Relaxed surfaces of Ag2SiS3 (Cmc21)

Miller indices refer to the conventional cell with roughly a = 11.4 Å, b = 7.0 Å, c = 6.3 Å. A slab's termination, or an adsorbate's site, needn't be the most stable one. Unless it was free, the lattice is the bulk crystal's, which may come from another functional.

A (100) slab (8 Ag, 12 S and 4 Si atoms), relaxed in r2SCAN+rVV10:
24
Lattice="6.2454 0 0 0 7.0632 0 0 0 23.6284" pbc="T T F"
S 5.531 1.546 7.095
S 2.408 5.517 7.095
Ag 3.317 0.647 7.798
Ag 0.194 6.417 7.798
Si 6.002 2.463 8.894
Si 2.879 4.6 8.894
S 1.995 2.604 8.968
S 5.117 4.459 8.968
S 5.497 1.466 10.673
S 2.374 5.597 10.673
Ag 3.014 0.944 10.759
Ag 6.137 6.12 10.759
Ag 6.137 2.588 12.869
Ag 3.014 4.475 12.869
S 2.374 2.065 12.956
S 5.497 4.998 12.956
S 5.117 0.928 14.66
Si 2.879 1.069 14.734
Si 6.002 5.995 14.734
S 1.995 6.135 14.66
Ag 0.194 2.885 15.83
Ag 3.317 4.178 15.83
S 2.408 1.986 16.534
S 5.531 5.078 16.534
